Relaxed structures from a DFT study of an adlayer of atomic H on Al/Ni-terminated NiAl(110)

They can include metastable forms and reference structures, such as a clean host or a free molecule. Learned potentials proposed many of the starting structures, and made any amorphous part.

A slab (Al32H8Ni32), relaxed in rev-vdW-DF2 with the first 32 atoms held:
72
Lattice="9.9787 0 0 -3.3262 9.408 0 0 0 22.5" pbc="T T F"
Ni 0 0 6
Al 2.495 0 6
Ni 4.989 0 6
Al 7.484 0 6
Al -0.832 2.352 6
Ni 1.663 2.352 6
Al 4.158 2.352 6
Ni 6.652 2.352 6
Ni -1.663 4.704 6
Al 0.832 4.704 6
Ni 3.326 4.704 6
Al 5.821 4.704 6
Al -2.495 7.056 6
Ni 0 7.056 6
Al 2.495 7.056 6
Ni 4.989 7.056 6
Al 0.832 1.176 8.037
Ni 3.326 1.176 8.037
Al 5.821 1.176 8.037
Ni 8.316 1.176 8.037
Ni 0 3.528 8.037
Al 2.495 3.528 8.037
Ni 4.989 3.528 8.037
Al 7.484 3.528 8.037
Al -0.832 5.88 8.037
Ni 1.663 5.88 8.037
Al 4.158 5.88 8.037
Ni 6.653 5.88 8.037
Ni -1.663 8.232 8.037
Al 0.832 8.232 8.037
Ni 3.326 8.232 8.037
Al 5.821 8.232 8.037
Al -0.812 2.338 10.049
Al 4.177 2.343 10.047
Al 0.846 4.689 10.047
Al 5.834 4.695 10.048
Al -2.48 7.041 10.047
Al 2.508 7.046 10.045
Al -0.812 9.394 10.046
Al 4.177 9.4 10.047
Ni 1.687 2.335 10.104
Ni 6.67 2.342 10.097
Ni -1.648 4.691 10.097
Ni 3.336 4.696 10.104
Ni 0.017 7.042 10.11
Ni 5 7.049 10.104
Ni -3.303 9.392 10.104
Ni 1.681 9.397 10.11
Al 0.861 1.155 12.11
Ni 3.349 1.161 12.099
Al 5.854 1.17 12.107
Ni 8.337 1.161 12.098
Ni 0.021 3.513 12.098
Al 2.52 3.51 12.109
Ni 5.011 3.514 12.097
Al 7.51 3.51 12.108
Al -0.815 5.851 12.107
Ni 1.683 5.865 12.097
Al 4.179 5.865 12.108
Ni 6.673 5.865 12.097
Ni -1.642 8.216 12.098
Al 0.857 8.214 12.105
Ni 3.347 8.219 12.097
Al 5.846 8.214 12.109
H -0.6 2.188 13.012
H 4.4 2.187 13.015
H 1.071 4.536 13.016
H 5.624 4.843 13.015
H -2.258 6.883 13.015
H 2.282 7.206 13.021
H -0.581 9.231 13.017
H 4.396 9.239 13.016

A slab (Al32H10Ni32), relaxed in rev-vdW-DF2 with the first 32 atoms held:
74
Lattice="9.9787 0 0 -3.3262 9.408 0 0 0 22.5" pbc="T T F"
Ni 0 0 6
Al 2.495 0 6
Ni 4.989 0 6
Al 7.484 0 6
Al -0.832 2.352 6
Ni 1.663 2.352 6
Al 4.158 2.352 6
Ni 6.652 2.352 6
Ni -1.663 4.704 6
Al 0.832 4.704 6
Ni 3.326 4.704 6
Al 5.821 4.704 6
Al -2.495 7.056 6
Ni 0 7.056 6
Al 2.495 7.056 6
Ni 4.989 7.056 6
Al 0.832 1.176 8.037
Ni 3.326 1.176 8.037
Al 5.821 1.176 8.037
Ni 8.316 1.176 8.037
Ni 0 3.528 8.037
Al 2.495 3.528 8.037
Ni 4.989 3.528 8.037
Al 7.484 3.528 8.037
Al -0.832 5.88 8.037
Ni 1.663 5.88 8.037
Al 4.158 5.88 8.037
Ni 6.653 5.88 8.037
Ni -1.663 8.232 8.037
Al 0.832 8.232 8.037
Ni 3.326 8.232 8.037
Al 5.821 8.232 8.037
Al 4.136 2.351 10.035
Al 9.126 2.351 10.035
Al -2.457 7.046 10.035
Al 2.533 7.046 10.035
Ni -3.322 9.398 10.04
Al -0.826 9.404 10.007
Ni 1.667 9.398 10.04
Al 4.163 9.404 10.007
Ni 1.655 2.369 10.085
Ni 6.644 2.369 10.085
Al 0.835 4.7 10.125
Al 5.824 4.7 10.125
Ni 0.027 7.035 10.089
Ni 5.017 7.035 10.089
Ni -1.661 4.698 10.222
Ni 3.328 4.698 10.221
Ni 3.28 1.131 12.041
Ni 8.269 1.131 12.041
Ni -1.605 8.272 12.049
Ni 3.384 8.271 12.048
Al 0.814 1.121 12.055
Al 5.803 1.121 12.055
Al 0.874 8.278 12.063
Al 5.863 8.278 12.064
Ni -0.138 3.314 12.159
Ni 4.851 3.314 12.159
Al 2.357 3.557 12.187
Al 7.346 3.557 12.187
Al -0.682 5.832 12.184
Al 4.307 5.832 12.184
Ni 1.812 6.088 12.159
Ni 6.802 6.088 12.159
H 3.692 2.462 13.049
H 8.68 2.462 13.049
H -2.011 6.928 13.047
H 2.978 6.928 13.047
H -0.581 9.239 13.015
H 4.408 9.239 13.015
H 0.977 3.331 13.328
H 5.966 3.334 13.328
H 0.694 6.093 13.326
H 5.683 6.095 13.326

A slab (Al32H10Ni32), relaxed in rev-vdW-DF2 with the first 32 atoms held:
74
Lattice="9.9787 0 0 -3.3262 9.408 0 0 0 22.5" pbc="T T F"
Ni 0 0 6
Al 2.495 0 6
Ni 4.989 0 6
Al 7.484 0 6
Al -0.832 2.352 6
Ni 1.663 2.352 6
Al 4.158 2.352 6
Ni 6.652 2.352 6
Ni -1.663 4.704 6
Al 0.832 4.704 6
Ni 3.326 4.704 6
Al 5.821 4.704 6
Al -2.495 7.056 6
Ni 0 7.056 6
Al 2.495 7.056 6
Ni 4.989 7.056 6
Al 0.832 1.176 8.037
Ni 3.326 1.176 8.037
Al 5.821 1.176 8.037
Ni 8.316 1.176 8.037
Ni 0 3.528 8.037
Al 2.495 3.528 8.037
Ni 4.989 3.528 8.037
Al 7.484 3.528 8.037
Al -0.832 5.88 8.037
Ni 1.663 5.88 8.037
Al 4.158 5.88 8.037
Ni 6.653 5.88 8.037
Ni -1.663 8.232 8.037
Al 0.832 8.232 8.037
Ni 3.326 8.232 8.037
Al 5.821 8.232 8.037
Al 7.448 0.002 10.042
Al -0.825 2.361 10.024
Al 5.848 4.715 10.035
Al 7.468 7.054 10.014
Al -0.851 9.406 10.024
Al 4.17 2.339 10.116
Ni 1.683 2.38 10.095
Ni 6.655 2.351 10.115
Ni -1.617 4.722 10.075
Al 0.877 4.728 10.087
Ni 3.364 4.667 10.127
Al 2.47 7.034 10.091
Ni 4.944 7.048 10.086
Ni -0.013 7.069 10.052
Ni 6.608 9.402 10.062
Ni 4.976 0.001 10.164
Al 0.76 1.154 12.049
Ni 8.295 1.168 12.046
Ni 0.037 3.511 12.047
Ni -1.745 8.208 12.011
Ni 3.145 1.024 12.139
Al 7.58 3.567 12.077
Ni 5.196 3.653 12.14
Al -0.806 5.887 12.092
Al 4.171 5.884 12.101
Ni 6.707 5.93 12.088
Al 0.807 8.191 12.109
Al 5.79 8.241 12.086
Ni 3.332 8.268 12.11
Al 5.741 1.237 12.177
Al 2.603 3.444 12.168
Ni 1.652 5.88 12.392
H 7.202 0.236 13.014
H 8.986 2.463 12.976
H 7.268 7.23 13.024
H -0.644 9.068 13.021
H 1.223 4.321 13.056
H 5.605 5.017 13.051
H 2.93 6.834 13.095
H 2.815 2.063 13.322
H 5.503 2.601 13.332
H 0.564 6.615 13.305

A slab (Al32H10Ni32), relaxed in rev-vdW-DF2 with the first 32 atoms held:
74
Lattice="9.9787 0 0 -3.3262 9.408 0 0 0 22.5" pbc="T T F"
Ni 0 0 6
Al 2.495 0 6
Ni 4.989 0 6
Al 7.484 0 6
Al -0.832 2.352 6
Ni 1.663 2.352 6
Al 4.158 2.352 6
Ni 6.652 2.352 6
Ni -1.663 4.704 6
Al 0.832 4.704 6
Ni 3.326 4.704 6
Al 5.821 4.704 6
Al -2.495 7.056 6
Ni 0 7.056 6
Al 2.495 7.056 6
Ni 4.989 7.056 6
Al 0.832 1.176 8.037
Ni 3.326 1.176 8.037
Al 5.821 1.176 8.037
Ni 8.316 1.176 8.037
Ni 0 3.528 8.037
Al 2.495 3.528 8.037
Ni 4.989 3.528 8.037
Al 7.484 3.528 8.037
Al -0.832 5.88 8.037
Ni 1.663 5.88 8.037
Al 4.158 5.88 8.037
Ni 6.653 5.88 8.037
Ni -1.663 8.232 8.037
Al 0.832 8.232 8.037
Ni 3.326 8.232 8.037
Al 5.821 8.232 8.037
Al 0.868 4.725 10.024
Al 5.858 4.725 10.024
Al 2.486 7.059 10.028
Al 7.476 7.059 10.028
Al -0.888 9.401 10.024
Al 4.102 9.401 10.024
Ni 4.938 0.016 10.142
Ni 9.928 0.016 10.142
Ni 1.66 2.359 10.097
Al 4.154 2.357 10.099
Ni 6.65 2.359 10.097
Al 9.143 2.357 10.099
Ni -1.634 4.691 10.135
Ni 3.355 4.691 10.135
Ni -0.009 7.067 10.055
Ni 4.981 7.067 10.055
Ni 3.071 1.014 12.088
Ni 8.061 1.014 12.088
Ni 0.247 3.701 12.087
Ni 5.236 3.701 12.087
Al -0.795 5.9 12.098
Ni 1.742 5.917 12.103
Al 4.195 5.9 12.098
Ni 6.731 5.917 12.103
Ni -1.753 8.201 12.096
Al 0.768 8.219 12.103
Ni 3.236 8.201 12.096
Al 5.757 8.219 12.103
Al 0.641 1.257 12.16
Al 5.631 1.257 12.16
Al 2.675 3.461 12.168
Al 7.664 3.461 12.169
H 0.669 4.997 13.051
H 5.66 4.996 13.051
H 2.213 7.245 13.063
H 7.202 7.245 13.063
H -0.685 9.12 13.054
H 4.304 9.12 13.055
H 2.908 2.081 13.28
H 7.898 2.082 13.28
H 0.419 2.635 13.277
H 5.409 2.635 13.277

A slab (Al32H10Ni32), relaxed in rev-vdW-DF2 with the first 32 atoms held:
74
Lattice="9.9787 0 0 -3.3262 9.408 0 0 0 22.5" pbc="T T F"
Ni 0 0 6
Al 2.495 0 6
Ni 4.989 0 6
Al 7.484 0 6
Al -0.832 2.352 6
Ni 1.663 2.352 6
Al 4.158 2.352 6
Ni 6.652 2.352 6
Ni -1.663 4.704 6
Al 0.832 4.704 6
Ni 3.326 4.704 6
Al 5.821 4.704 6
Al -2.495 7.056 6
Ni 0 7.056 6
Al 2.495 7.056 6
Ni 4.989 7.056 6
Al 0.832 1.176 8.037
Ni 3.326 1.176 8.037
Al 5.821 1.176 8.037
Ni 8.316 1.176 8.037
Ni 0 3.528 8.037
Al 2.495 3.528 8.037
Ni 4.989 3.528 8.037
Al 7.484 3.528 8.037
Al -0.832 5.88 8.037
Ni 1.663 5.88 8.037
Al 4.158 5.88 8.037
Ni 6.653 5.88 8.037
Ni -1.663 8.232 8.037
Al 0.832 8.232 8.037
Ni 3.326 8.232 8.037
Al 5.821 8.232 8.037
Al -0.822 2.355 10.024
Al 5.854 4.71 10.035
Al 7.475 7.051 10.014
Al -0.844 9.4 10.026
Al 4.131 9.403 10.043
Al 4.17 2.338 10.114
Ni 6.655 2.344 10.11
Ni 1.684 2.373 10.101
Ni -1.604 4.72 10.077
Al 0.888 4.721 10.085
Ni 3.371 4.668 10.135
Al 2.479 7.031 10.092
Ni 4.952 7.036 10.086
Ni -0.004 7.059 10.051
Ni 6.621 9.4 10.061
Ni 4.982 0 10.156
Ni 8.299 1.164 12.046
Ni 0.043 3.507 12.047
Ni -1.739 8.2 12.019
Ni 3.153 1.018 12.142
Al 0.764 1.142 12.059
Ni 5.201 3.649 12.141
Al 7.584 3.557 12.066
Al -0.792 5.878 12.091
Al 4.184 5.885 12.111
Ni 6.714 5.926 12.084
Al 0.821 8.189 12.104
Al 5.8 8.234 12.084
Ni 3.336 8.268 12.111
Al 5.747 1.232 12.172
Al 2.611 3.438 12.17
Ni 1.659 5.871 12.396
H 7.203 0.236 13.016
H 8.982 2.463 12.975
H -2.229 6.896 13.018
H -0.632 9.065 13.021
H 1.232 4.308 13.061
H 5.624 5.014 13.055
H 2.935 6.837 13.094
H 2.822 2.058 13.324
H 5.504 2.592 13.33
H 0.571 6.61 13.306

A slab (Al32H12Ni32), relaxed in rev-vdW-DF2 with the first 32 atoms held:
76
Lattice="9.9787 0 0 -3.3262 9.408 0 0 0 22.5" pbc="T T F"
Ni 0 0 6
Al 2.495 0 6
Ni 4.989 0 6
Al 7.484 0 6
Al -0.832 2.352 6
Ni 1.663 2.352 6
Al 4.158 2.352 6
Ni 6.652 2.352 6
Ni -1.663 4.704 6
Al 0.832 4.704 6
Ni 3.326 4.704 6
Al 5.821 4.704 6
Al -2.495 7.056 6
Ni 0 7.056 6
Al 2.495 7.056 6
Ni 4.989 7.056 6
Al 0.832 1.176 8.037
Ni 3.326 1.176 8.037
Al 5.821 1.176 8.037
Ni 8.316 1.176 8.037
Ni 0 3.528 8.037
Al 2.495 3.528 8.037
Ni 4.989 3.528 8.037
Al 7.484 3.528 8.037
Al -0.832 5.88 8.037
Ni 1.663 5.88 8.037
Al 4.158 5.88 8.037
Ni 6.653 5.88 8.037
Ni -1.663 8.232 8.037
Al 0.832 8.232 8.037
Ni 3.326 8.232 8.037
Al 5.821 8.232 8.037
Al -2.488 7.065 10.012
Al 2.501 7.065 10.012
Al -0.88 9.398 10.013
Al 4.109 9.398 10.013
Ni 4.947 0.037 10.138
Ni 9.937 0.037 10.139
Al -0.825 2.369 10.103
Ni 1.669 2.368 10.131
Al 4.165 2.369 10.103
Ni 6.658 2.368 10.131
Al 0.839 4.693 10.078
Ni 3.31 4.697 10.065
Al 5.829 4.693 10.078
Ni 8.3 4.697 10.065
Ni 0.014 7.052 10.052
Ni 5.003 7.052 10.052
Ni 1.745 5.969 12.026
Ni 6.734 5.969 12.025
Ni 3.11 0.998 12.053
Ni 8.099 0.997 12.053
Al -0.777 5.895 12.07
Al 4.212 5.895 12.07
Ni -1.736 8.206 12.088
Al 0.785 8.216 12.108
Ni 3.253 8.205 12.089
Al 5.775 8.216 12.108
Al 0.66 1.256 12.175
Al 5.649 1.256 12.174
Al 2.76 3.448 12.191
Al 7.749 3.447 12.191
Ni 0.329 3.759 12.354
Ni 5.319 3.759 12.354
H 7.246 7.222 13.05
H -0.685 9.127 13.04
H 4.304 9.127 13.041
H 1.554 4.652 13.082
H 6.544 4.652 13.081
H 2.258 7.221 13.051
H 2.994 2.015 13.263
H 7.983 2.014 13.263
H -0.846 4.334 13.267
H 4.144 4.332 13.267
H 0.509 2.533 13.377
H 5.5 2.533 13.376

A slab (Al32H12Ni32), relaxed in rev-vdW-DF2 with the first 32 atoms held:
76
Lattice="9.9787 0 0 -3.3262 9.408 0 0 0 22.5" pbc="T T F"
Ni 0 0 6
Al 2.495 0 6
Ni 4.989 0 6
Al 7.484 0 6
Al -0.832 2.352 6
Ni 1.663 2.352 6
Al 4.158 2.352 6
Ni 6.652 2.352 6
Ni -1.663 4.704 6
Al 0.832 4.704 6
Ni 3.326 4.704 6
Al 5.821 4.704 6
Al -2.495 7.056 6
Ni 0 7.056 6
Al 2.495 7.056 6
Ni 4.989 7.056 6
Al 0.832 1.176 8.037
Ni 3.326 1.176 8.037
Al 5.821 1.176 8.037
Ni 8.316 1.176 8.037
Ni 0 3.528 8.037
Al 2.495 3.528 8.037
Ni 4.989 3.528 8.037
Al 7.484 3.528 8.037
Al -0.832 5.88 8.037
Ni 1.663 5.88 8.037
Al 4.158 5.88 8.037
Ni 6.653 5.88 8.037
Ni -1.663 8.232 8.037
Al 0.832 8.232 8.037
Ni 3.326 8.232 8.037
Al 5.821 8.232 8.037
Al -2.479 7.061 10.011
Al 2.51 7.061 10.011
Al -0.866 9.388 10.012
Al 4.123 9.388 10.012
Ni 4.964 0.036 10.132
Ni 9.953 0.036 10.132
Al -0.822 2.362 10.102
Ni 1.671 2.358 10.129
Al 4.168 2.362 10.102
Ni 6.66 2.358 10.129
Ni -1.659 4.696 10.073
Al 0.855 4.683 10.076
Ni 3.331 4.696 10.073
Al 5.845 4.683 10.076
Ni 0.023 7.033 10.052
Ni 5.013 7.033 10.052
Ni 1.749 5.968 12.029
Ni 6.738 5.968 12.029
Ni 3.11 0.994 12.052
Ni 8.099 0.994 12.052
Al -0.757 5.893 12.079
Al 4.233 5.893 12.079
Ni -1.736 8.206 12.09
Al 0.799 8.216 12.105
Ni 3.253 8.206 12.09
Al 5.788 8.216 12.105
Al 0.663 1.244 12.18
Al 5.653 1.244 12.18
Al 2.759 3.441 12.184
Al 7.748 3.441 12.184
Ni 0.326 3.754 12.352
Ni 5.315 3.753 12.352
H -2.205 6.869 13.027
H 2.784 6.87 13.027
H -0.687 9.129 13.036
H 4.302 9.129 13.036
H 1.549 4.641 13.076
H 6.538 4.641 13.077
H 2.988 2.013 13.26
H 7.978 2.013 13.26
H -0.846 4.331 13.268
H 4.142 4.33 13.268
H 0.509 2.523 13.374
H 5.499 2.523 13.374

A slab (Al32H12Ni32), relaxed in rev-vdW-DF2 with the first 32 atoms held:
76
Lattice="9.9787 0 0 -3.3262 9.408 0 0 0 22.5" pbc="T T F"
Ni 0 0 6
Al 2.495 0 6
Ni 4.989 0 6
Al 7.484 0 6
Al -0.832 2.352 6
Ni 1.663 2.352 6
Al 4.158 2.352 6
Ni 6.652 2.352 6
Ni -1.663 4.704 6
Al 0.832 4.704 6
Ni 3.326 4.704 6
Al 5.821 4.704 6
Al -2.495 7.056 6
Ni 0 7.056 6
Al 2.495 7.056 6
Ni 4.989 7.056 6
Al 0.832 1.176 8.037
Ni 3.326 1.176 8.037
Al 5.821 1.176 8.037
Ni 8.316 1.176 8.037
Ni 0 3.528 8.037
Al 2.495 3.528 8.037
Ni 4.989 3.528 8.037
Al 7.484 3.528 8.037
Al -0.832 5.88 8.037
Ni 1.663 5.88 8.037
Al 4.158 5.88 8.037
Ni 6.653 5.88 8.037
Ni -1.663 8.232 8.037
Al 0.832 8.232 8.037
Ni 3.326 8.232 8.037
Al 5.821 8.232 8.037
Al -0.829 2.354 10.003
Ni -1.616 4.732 10.048
Al 5.837 4.739 10.015
Al 7.481 7.055 10.008
Al -0.845 9.373 10.014
Al 7.435 0.005 10.082
Ni 1.678 2.332 10.058
Al 4.163 2.35 10.094
Ni 6.649 2.371 10.066
Al 0.876 4.7 10.084
Ni 4.962 7.046 10.076
Ni 0.018 7.069 10.084
Al 2.49 7.056 10.142
Ni 6.601 9.379 10.051
Ni 3.357 4.705 10.2
Ni 1.633 9.405 10.217
Al 0.769 1.105 12.04
Ni 8.324 1.27 12.035
Ni -0.008 3.437 12.041
Ni 6.703 5.955 12.046
Ni -1.713 8.157 12.039
Ni 3.14 0.951 12.09
Al 5.707 1.385 12.148
Al 2.619 3.324 12.139
Al 7.554 3.604 12.057
Ni 5.174 3.753 12.088
Al -0.8 5.84 12.099
Al 5.781 8.268 12.088
Al 4.048 6.014 12.202
Al 0.939 8.093 12.216
Ni 1.604 5.521 12.379
Ni 3.39 8.594 12.388
H -0.597 2.173 13.018
H 5.545 5.114 13.008
H 7.218 7.246 13.024
H -0.56 8.992 13.011
H 7.207 0.645 13.114
H 1.115 4.075 13.107
H 2.837 1.961 13.304
H 5.457 2.746 13.307
H 0.66 6.449 13.276
H 4.34 7.664 13.278
H 2.789 5.684 13.433
H 2.204 8.426 13.442

A slab (Al32H12Ni32), relaxed in rev-vdW-DF2 with the first 32 atoms held:
76
Lattice="9.9787 0 0 -3.3262 9.408 0 0 0 22.5" pbc="T T F"
Ni 0 0 6
Al 2.495 0 6
Ni 4.989 0 6
Al 7.484 0 6
Al -0.832 2.352 6
Ni 1.663 2.352 6
Al 4.158 2.352 6
Ni 6.652 2.352 6
Ni -1.663 4.704 6
Al 0.832 4.704 6
Ni 3.326 4.704 6
Al 5.821 4.704 6
Al -2.495 7.056 6
Ni 0 7.056 6
Al 2.495 7.056 6
Ni 4.989 7.056 6
Al 0.832 1.176 8.037
Ni 3.326 1.176 8.037
Al 5.821 1.176 8.037
Ni 8.316 1.176 8.037
Ni 0 3.528 8.037
Al 2.495 3.528 8.037
Ni 4.989 3.528 8.037
Al 7.484 3.528 8.037
Al -0.832 5.88 8.037
Ni 1.663 5.88 8.037
Al 4.158 5.88 8.037
Ni 6.653 5.88 8.037
Ni -1.663 8.232 8.037
Al 0.832 8.232 8.037
Ni 3.326 8.232 8.037
Al 5.821 8.232 8.037
Al 7.445 0.043 10.021
Al -0.816 2.337 9.985
Ni 1.694 2.345 10.05
Ni -1.599 4.694 10.027
Ni 6.608 9.343 10.049
Al -0.851 9.374 10.019
Al 4.171 2.362 10.097
Ni 6.662 2.41 10.077
Al 0.877 4.709 10.077
Al 5.841 4.772 10.064
Al 7.459 7.014 10.07
Ni -0.011 7.069 10.084
Al 2.462 7.055 10.13
Ni 4.899 7.089 10.107
Ni 4.947 0.009 10.175
Ni 3.36 4.708 10.176
Al 0.788 1.108 12.019
Ni 8.326 1.25 12.025
Ni 0.022 3.403 11.973
Ni -1.707 8.194 12.035
Ni 3.18 0.975 12.089
Al 5.735 1.359 12.127
Al 2.603 3.341 12.142
Al 7.557 3.606 12.061
Ni 5.151 3.718 12.098
Al -0.804 5.84 12.082
Al 5.775 8.259 12.096
Ni 3.359 8.541 12.128
Al 4.037 5.999 12.199
Al 0.934 8.091 12.202
Ni 1.576 5.523 12.409
Ni 6.724 5.952 12.387
H 8.91 2.54 12.984
H -0.527 9.005 13.008
H 4.471 9.4 13.045
H 1.085 4.065 13.1
H 5.396 5.087 13.083
H 7.124 7.44 13.114
H 2.842 1.976 13.301
H 5.513 2.712 13.308
H 7.796 5.155 13.287
H 0.603 6.436 13.296
H 2.322 8.386 13.337
H 2.782 5.742 13.442

A slab (Al32H14Ni32), relaxed in rev-vdW-DF2 with the first 32 atoms held:
78
Lattice="9.9787 0 0 -3.3262 9.408 0 0 0 22.5" pbc="T T F"
Ni 0 0 6
Al 2.495 0 6
Ni 4.989 0 6
Al 7.484 0 6
Al -0.832 2.352 6
Ni 1.663 2.352 6
Al 4.158 2.352 6
Ni 6.652 2.352 6
Ni -1.663 4.704 6
Al 0.832 4.704 6
Ni 3.326 4.704 6
Al 5.821 4.704 6
Al -2.495 7.056 6
Ni 0 7.056 6
Al 2.495 7.056 6
Ni 4.989 7.056 6
Al 0.832 1.176 8.037
Ni 3.326 1.176 8.037
Al 5.821 1.176 8.037
Ni 8.316 1.176 8.037
Ni 0 3.528 8.037
Al 2.495 3.528 8.037
Ni 4.989 3.528 8.037
Al 7.484 3.528 8.037
Al -0.832 5.88 8.037
Ni 1.663 5.88 8.037
Al 4.158 5.88 8.037
Ni 6.653 5.88 8.037
Ni -1.663 8.232 8.037
Al 0.832 8.232 8.037
Ni 3.326 8.232 8.037
Al 5.821 8.232 8.037
Ni 6.651 2.318 10.023
Al 9.154 2.304 10.002
Al 5.811 4.674 10.046
Ni 4.987 7.022 10.023
Al 7.491 7.008 10.002
Al 4.148 9.378 10.046
Al 2.497 0.028 10.099
Ni 4.962 0.029 10.056
Ni 1.69 2.385 10.148
Al 4.153 2.406 10.095
Ni -1.625 4.676 10.117
Al 0.834 4.732 10.099
Ni 3.299 4.733 10.056
Ni 0.027 7.089 10.148
Al 2.49 7.11 10.095
Ni -3.288 9.38 10.117
Ni 8.364 1.102 12.028
Ni 6.701 5.806 12.029
Al 5.799 1.257 12.059
Ni -0.104 3.267 12.053
Al 7.495 3.48 12.081
Al 4.136 5.961 12.059
Ni -1.767 7.971 12.052
Al 5.832 8.184 12.081
Al 0.934 1.039 12.169
Al 2.3 3.771 12.19
Al -0.729 5.743 12.169
Al 0.637 8.475 12.19
Ni 3.39 1.555 12.301
Ni 5.088 3.653 12.284
Ni 1.727 6.26 12.301
Ni 3.425 8.357 12.283
H 7.136 0.398 13.05
H 8.838 2.381 13.021
H 7.174 7.085 13.021
H 3.737 3.033 13.107
H 5.473 5.102 13.05
H 2.074 7.737 13.107
H 4.319 0.68 13.243
H 6.11 2.848 13.235
H 2.655 5.384 13.242
H 4.447 7.551 13.235
H 0.89 3.498 13.27
H -0.773 8.202 13.27
H 2.199 1.317 13.355
H 0.535 6.02 13.356

A slab (Al32H14Ni32), relaxed in rev-vdW-DF2 with the first 32 atoms held:
78
Lattice="9.9787 0 0 -3.3262 9.408 0 0 0 22.5" pbc="T T F"
Ni 0 0 6
Al 2.495 0 6
Ni 4.989 0 6
Al 7.484 0 6
Al -0.832 2.352 6
Ni 1.663 2.352 6
Al 4.158 2.352 6
Ni 6.652 2.352 6
Ni -1.663 4.704 6
Al 0.832 4.704 6
Ni 3.326 4.704 6
Al 5.821 4.704 6
Al -2.495 7.056 6
Ni 0 7.056 6
Al 2.495 7.056 6
Ni 4.989 7.056 6
Al 0.832 1.176 8.037
Ni 3.326 1.176 8.037
Al 5.821 1.176 8.037
Ni 8.316 1.176 8.037
Ni 0 3.528 8.037
Al 2.495 3.528 8.037
Ni 4.989 3.528 8.037
Al 7.484 3.528 8.037
Al -0.832 5.88 8.037
Ni 1.663 5.88 8.037
Al 4.158 5.88 8.037
Ni 6.653 5.88 8.037
Ni -1.663 8.232 8.037
Al 0.832 8.232 8.037
Ni 3.326 8.232 8.037
Al 5.821 8.232 8.037
Al 9.133 2.27 10.048
Ni 6.597 2.359 10.025
Al 5.819 4.712 9.998
Al 7.502 6.998 9.985
Ni 5 7.057 10.032
Al 2.501 0.016 10.094
Ni 4.983 0.022 10.057
Al 7.495 0.003 10.096
Al 4.118 2.375 10.069
Ni -1.612 4.65 10.105
Al 0.845 4.722 10.1
Ni 3.314 4.712 10.081
Ni 0.045 7.075 10.123
Al 2.509 7.105 10.106
Ni -3.269 9.367 10.104
Ni 1.655 2.368 10.156
Ni -0.111 3.311 12.046
Ni 5.028 3.655 12.024
Ni 6.686 5.796 12.021
Ni -1.731 7.95 11.993
Al 5.801 1.258 12.059
Al 7.46 3.481 12.066
Al 4.154 5.955 12.073
Al 5.849 8.193 12.089
Al 0.945 1.033 12.178
Al 2.307 3.759 12.212
Al -0.719 5.74 12.155
Al 0.654 8.472 12.179
Ni 8.372 1.103 12.341
Ni 3.416 1.574 12.345
Ni 1.725 6.242 12.305
Ni 3.415 8.341 12.265
H 6.06 4.562 13.02
H 7.19 7.096 12.987
H 7.03 0.381 13.138
H 8.738 2.585 13.083
H 3.843 3.031 13.084
H 2.077 7.719 13.102
H 2.658 5.364 13.249
H 4.425 7.519 13.219
H -0.781 8.214 13.234
H 9.477 0.423 13.299
H 4.35 0.67 13.255
H 0.879 3.486 13.277
H 2.204 1.325 13.372
H 0.536 6.029 13.36

A slab (Al32H14Ni32), relaxed in rev-vdW-DF2 with the first 32 atoms held:
78
Lattice="9.9787 0 0 -3.3262 9.408 0 0 0 22.5" pbc="T T F"
Ni 0 0 6
Al 2.495 0 6
Ni 4.989 0 6
Al 7.484 0 6
Al -0.832 2.352 6
Ni 1.663 2.352 6
Al 4.158 2.352 6
Ni 6.652 2.352 6
Ni -1.663 4.704 6
Al 0.832 4.704 6
Ni 3.326 4.704 6
Al 5.821 4.704 6
Al -2.495 7.056 6
Ni 0 7.056 6
Al 2.495 7.056 6
Ni 4.989 7.056 6
Al 0.832 1.176 8.037
Ni 3.326 1.176 8.037
Al 5.821 1.176 8.037
Ni 8.316 1.176 8.037
Ni 0 3.528 8.037
Al 2.495 3.528 8.037
Ni 4.989 3.528 8.037
Al 7.484 3.528 8.037
Al -0.832 5.88 8.037
Ni 1.663 5.88 8.037
Al 4.158 5.88 8.037
Ni 6.653 5.88 8.037
Ni -1.663 8.232 8.037
Al 0.832 8.232 8.037
Ni 3.326 8.232 8.037
Al 5.821 8.232 8.037
Al 7.509 0.032 10.043
Al 9.139 2.283 10.038
Ni 6.616 2.37 10.004
Al 7.478 6.996 9.995
Ni 4.955 7.065 10.046
Al 2.515 0.012 10.098
Ni 4.992 0.028 10.066
Al 4.141 2.396 10.101
Ni -1.633 4.67 10.124
Al 0.833 4.708 10.096
Ni 3.301 4.719 10.073
Al 5.801 4.7 10.054
Ni 0.021 7.049 10.114
Al 2.473 7.086 10.069
Ni -3.258 9.371 10.095
Ni 1.675 2.367 10.153
Ni -1.702 7.934 11.988
Ni 3.367 8.347 12.032
Al 5.814 1.252 12.055
Ni -0.11 3.284 12.051
Al 7.496 3.484 12.071
Ni 6.667 5.833 12.096
Al 4.145 5.958 12.073
Al 5.845 8.17 12.083
Al 0.951 1.019 12.169
Al 2.298 3.754 12.201
Al -0.693 5.73 12.178
Al 0.683 8.452 12.174
Ni 8.425 1.025 12.291
Ni 3.39 1.538 12.321
Ni 5.104 3.626 12.261
Ni 1.781 6.254 12.337
H 7.09 0.269 13.038
H 7.227 7.128 13.016
H 8.762 2.504 13.055
H 3.748 3.015 13.103
H 5.467 5.069 13.076
H 2.203 7.702 13.081
H 4.341 0.645 13.242
H 6.111 2.831 13.225
H -0.751 8.198 13.229
H 9.472 0.323 13.291
H 0.879 3.481 13.279
H 2.692 5.35 13.268
H 2.191 1.292 13.374
H 0.568 6.039 13.368
